Relaxed surfaces of Lu4TiN5 (Immm)

Miller indices refer to the conventional cell with roughly a = 3.3 Å, b = 4.6 Å, c = 16.4 Å. A slab's termination, or an adsorbate's site, needn't be the most stable one. Unless it was free, the lattice is the bulk crystal's, which may come from another functional.

A (105) slab (20 Lu, 25 N and 5 Ti atoms), relaxed in r2SCAN:
50
Lattice="4.6444 0 0 -2.3222 11.5608 0 0 0 24.6937" pbc="T T F"
N -0.023 2.036 7.704
Lu 2.323 2.244 7.684
N 2.314 4.619 7.661
Lu -0.001 4.671 7.664
N -0.006 6.969 7.67
Lu 2.326 6.996 7.741
Lu 0.015 9.296 7.759
N -0.234 11.527 7.804
N 2.318 9.401 7.861
Ti -2.152 11.518 7.997
N 0.001 4.639 9.931
Lu 0.005 2.338 9.996
N 2.329 2.325 9.958
Lu 2.325 4.684 10.007
Lu 0.003 6.98 10.034
N 2.323 7.048 10.015
N 0.082 9.245 10.002
N -2.289 11.492 9.954
Ti 2.277 9.175 10.079
Lu 0.034 11.542 10.059
N 2.332 9.18 12.246
N 2.331 0.019 12.337
N 0.008 2.331 12.302
Lu 2.323 2.373 12.318
Lu 0.007 4.69 12.332
N 0.009 6.956 12.319
Ti 2.331 6.956 12.319
Lu 0.01 9.221 12.307
Lu -2.306 11.538 12.321
N 2.33 4.732 12.393
Lu 2.334 0.012 14.643
Lu -0.017 2.37 14.58
N -0.064 4.666 14.637
Ti 2.385 4.736 14.56
Lu 0.014 6.931 14.605
N 2.338 6.863 14.623
Lu 2.336 9.228 14.632
N 0.01 0.025 14.681
N 2.306 2.419 14.685
N 0.016 9.273 14.708
Ti 2.17 2.393 16.642
N 0.251 2.384 16.834
N 2.343 4.51 16.778
N 2.363 0.315 16.934
Lu 0.002 4.616 16.88
Lu 2.336 6.916 16.898
Lu 0.017 0.106 16.955
N 0.024 6.943 16.969
Lu 0.019 9.24 16.975
N 2.348 9.292 16.978

A (010) slab (20 Lu, 25 N and 5 Ti atoms), relaxed in r2SCAN:
50
Lattice="3.2615 0 0 0 16.3913 0 0 0 24.5287" pbc="T T F"
Lu 0 3.203 7.637
N 1.631 4.876 7.619
N 1.631 11.515 7.619
Lu 0 13.188 7.637
N 1.631 1.46 7.698
Lu 0 6.54 7.668
Lu 0 9.851 7.668
N 1.631 14.931 7.698
N 1.631 8.196 7.798
Ti 0 0 7.925
N 0 0 9.912
N 0 3.276 9.9
Lu 1.631 4.946 9.942
N 0 6.671 9.9
Ti 1.631 8.196 9.884
N 0 9.72 9.9
Lu 1.631 11.445 9.942
N 0 13.115 9.9
Lu 1.631 1.629 9.997
Lu 1.631 14.762 9.997
Ti 0 0 12.264
N 1.631 1.529 12.264
Lu 0 3.256 12.264
N 1.631 4.913 12.264
Lu 0 6.607 12.264
N 1.631 8.196 12.264
Lu 0 9.784 12.264
N 1.631 11.479 12.264
Lu 0 13.135 12.264
N 1.631 14.862 12.264
Lu 1.631 1.629 14.532
Lu 1.631 14.762 14.532
N 0 0 14.616
N 0 3.276 14.629
Lu 1.631 4.946 14.586
N 0 6.671 14.629
Ti 1.631 8.196 14.644
N 0 9.72 14.629
Lu 1.631 11.445 14.586
N 0 13.115 14.629
Ti 0 0 16.603
N 1.631 8.196 16.731
N 1.631 1.46 16.831
N 1.631 14.931 16.831
Lu 0 3.203 16.892
N 1.631 4.876 16.909
Lu 0 6.54 16.86
Lu 0 9.851 16.86
N 1.631 11.515 16.909
Lu 0 13.188 16.892

A (011) slab (24 Lu, 30 N and 6 Ti atoms), relaxed in r2SCAN:
60
Lattice="6.5229 0 0 1.6307 8.5183 0 0 0 28.6454" pbc="T T F"
Ti 1.633 7.982 7.766
N 3.067 6.855 8.063
N 6.718 6.857 8.065
Lu 4.897 5.411 8.452
Lu 1.63 5.189 8.56
N 3.289 3.726 8.962
N 6.487 3.758 8.992
N 6.527 0.525 9.401
Lu 1.64 2.177 9.441
Lu 4.891 2.223 9.403
N 3.26 0.724 10.121
Lu 3.276 7.59 10.26
Lu 6.507 7.601 10.255
N 4.889 6.005 10.633
N 1.637 5.951 10.733
Lu 3.268 4.38 11.211
Lu 6.517 4.373 11.214
N 1.608 2.697 11.641
N 4.917 2.69 11.639
Ti 3.272 1.235 12.006
Ti 6.521 1.303 12.282
N 3.236 8.33 12.489
N 6.545 8.334 12.489
Lu 1.631 6.671 12.957
Lu 4.892 6.672 12.971
N 3.27 5.054 13.41
N 6.516 5.058 13.428
Lu 1.632 3.461 13.88
Lu 4.892 3.462 13.879
N 6.524 1.868 14.213
N 3.261 1.93 14.432
Lu 1.63 0.337 14.765
Lu 4.892 0.337 14.766
N 1.623 7.263 15.235
N 4.899 7.259 15.217
Lu 3.261 5.646 15.688
Lu 6.523 5.645 15.674
N 1.656 3.986 16.157
N 4.87 3.982 16.156
Ti 3.264 2.495 16.363
Ti 6.512 2.564 16.64
N 1.653 1.101 17.004
N 4.867 1.108 17.006
Lu 1.624 7.937 17.434
Lu 4.898 7.944 17.432
N 3.256 6.365 17.913
N 6.526 6.312 18.012
Lu 1.616 4.726 18.385
Lu 4.908 4.716 18.39
N 6.525 3.075 18.524
Lu 1.621 1.621 19.205
Lu 4.894 1.575 19.242
N 3.258 3.273 19.244
N 3.298 0.04 19.653
N 6.496 0.073 19.683
Lu 3.262 7.128 20.086
Lu 6.518 6.906 20.194
N 1.826 5.461 20.583
N 4.697 5.46 20.581
Ti 3.259 4.335 20.88

A (103) slab (16 Lu, 20 N and 4 Ti atoms), relaxed in r2SCAN:
40
Lattice="4.6444 0 0 -2.3222 9.5448 0 0 0 25.9165" pbc="T T F"
Lu 0.006 2.47 7.531
N 2.308 2.519 7.559
N -0.007 0.335 8.223
Lu 2.337 0.393 8.2
N -0.23 7.828 8.883
Ti 2.48 7.848 9.093
Lu 0.018 5.719 9.374
N 2.321 5.846 9.433
N 0.002 3.386 9.602
Lu 2.329 3.432 9.628
Lu 0.013 1.132 10.421
N 2.342 1.122 10.372
N 2.354 8.367 10.973
Lu 0.031 8.432 11.071
Ti 2.29 6.122 11.619
N 0.067 6.179 11.554
Lu 0.011 3.992 12.085
N 2.333 4.073 12.09
N 0.014 1.722 12.617
Lu 2.341 1.777 12.615
Lu 2.341 8.943 13.268
N 0.014 8.998 13.266
N 2.333 6.647 13.794
Lu 0.011 6.728 13.799
N 0.067 4.541 14.33
Ti 2.29 4.598 14.264
Lu 0.031 2.288 14.812
N 2.354 2.353 14.91
Lu 2.335 0.043 15.462
N 0.02 0.053 15.512
N 0.002 7.334 16.282
Lu 2.329 7.288 16.255
N 2.321 4.874 16.451
Lu 0.018 5.001 16.509
Ti 2.48 2.872 16.791
N -0.23 2.892 17.001
Lu 0.014 0.782 17.684
N 2.315 0.841 17.66
N 2.308 8.201 18.324
Lu 0.006 8.25 18.352
